Relaxed structures from a DFT study of vanadium (V, which isn't a vacancy) on Pt's site in Pt (Fm-3m)

They can include metastable forms and reference structures, such as a clean host or a free molecule. Learned potentials proposed many of the starting structures, and made any amorphous part.

A periodic cell (Pt107V, net moment 24.6 μB), relaxed in r2SCAN:
108
Lattice="0 0 11.821 11.821 0 0 0 11.821 0" pbc="T T T"
Pt 0.016 0 0
Pt 3.925 0 0
V 7.881 0 0
Pt 5.951 1.93 0
Pt 9.81 1.93 0
Pt 1.97 1.976 0
Pt 3.942 3.938 0
Pt 11.819 3.938 0
Pt 7.881 3.956 0
Pt 1.97 5.91 0
Pt 5.904 5.91 0
Pt 9.857 5.91 0
Pt 3.942 7.883 0
Pt 7.881 7.865 0
Pt 11.819 7.883 0
Pt 1.97 9.845 0
Pt 5.951 9.891 0
Pt 9.81 9.891 0
Pt 5.951 0 1.93
Pt 9.81 0 1.93
Pt 7.881 1.93 1.93
Pt 7.881 9.891 1.93
Pt 1.97 0 1.976
Pt 3.953 1.96 1.96
Pt 11.808 1.96 1.96
Pt 1.97 3.937 1.969
Pt 5.92 3.927 1.96
Pt 9.841 3.927 1.96
Pt 3.943 5.91 1.969
Pt 7.881 5.91 1.976
Pt 11.818 5.91 1.969
Pt 1.97 7.884 1.969
Pt 5.92 7.894 1.96
Pt 9.841 7.894 1.96
Pt 3.953 9.861 1.96
Pt 11.808 9.861 1.96
Pt 3.942 0 3.938
Pt 11.819 0 3.938
Pt 1.97 1.969 3.937
Pt 5.92 1.96 3.927
Pt 9.841 1.96 3.927
Pt 3.947 3.934 3.934
Pt 7.881 3.938 3.938
Pt 11.814 3.934 3.934
Pt 1.97 5.91 3.938
Pt 5.911 5.91 3.937
Pt 9.85 5.91 3.937
Pt 3.947 7.887 3.934
Pt 7.881 7.883 3.938
Pt 11.814 7.887 3.934
Pt 1.97 9.852 3.937
Pt 5.92 9.861 3.927
Pt 9.841 9.861 3.927
Pt 7.881 0 3.956
Pt 1.97 0 5.91
Pt 5.904 0 5.91
Pt 9.857 0 5.91
Pt 3.943 1.969 5.91
Pt 7.881 1.976 5.91
Pt 11.818 1.969 5.91
Pt 1.97 3.938 5.91
Pt 5.911 3.937 5.91
Pt 9.85 3.937 5.91
Pt 3.943 5.91 5.91
Pt 7.881 5.91 5.91
Pt 11.819 5.91 5.91
Pt 1.97 7.883 5.91
Pt 5.911 7.884 5.91
Pt 9.85 7.884 5.91
Pt 7.881 9.845 5.91
Pt 3.943 9.852 5.91
Pt 11.818 9.852 5.91
Pt 3.942 0 7.883
Pt 7.881 0 7.865
Pt 11.819 0 7.883
Pt 1.97 1.969 7.884
Pt 5.92 1.96 7.894
Pt 9.841 1.96 7.894
Pt 3.947 3.934 7.887
Pt 7.881 3.938 7.883
Pt 11.814 3.934 7.887
Pt 1.97 5.91 7.883
Pt 5.911 5.91 7.884
Pt 9.85 5.91 7.884
Pt 3.947 7.887 7.887
Pt 7.881 7.883 7.883
Pt 11.814 7.887 7.887
Pt 1.97 9.852 7.884
Pt 5.92 9.861 7.894
Pt 9.841 9.861 7.894
Pt 1.97 0 9.845
Pt 7.881 5.91 9.845
Pt 5.951 0 9.891
Pt 9.81 0 9.891
Pt 7.881 1.93 9.891
Pt 3.953 1.96 9.861
Pt 11.808 1.96 9.861
Pt 1.97 3.937 9.852
Pt 5.92 3.927 9.861
Pt 9.841 3.927 9.861
Pt 3.943 5.91 9.852
Pt 11.818 5.91 9.852
Pt 1.97 7.884 9.852
Pt 5.92 7.894 9.861
Pt 9.841 7.894 9.861
Pt 3.953 9.861 9.861
Pt 7.881 9.891 9.891
Pt 11.808 9.861 9.861
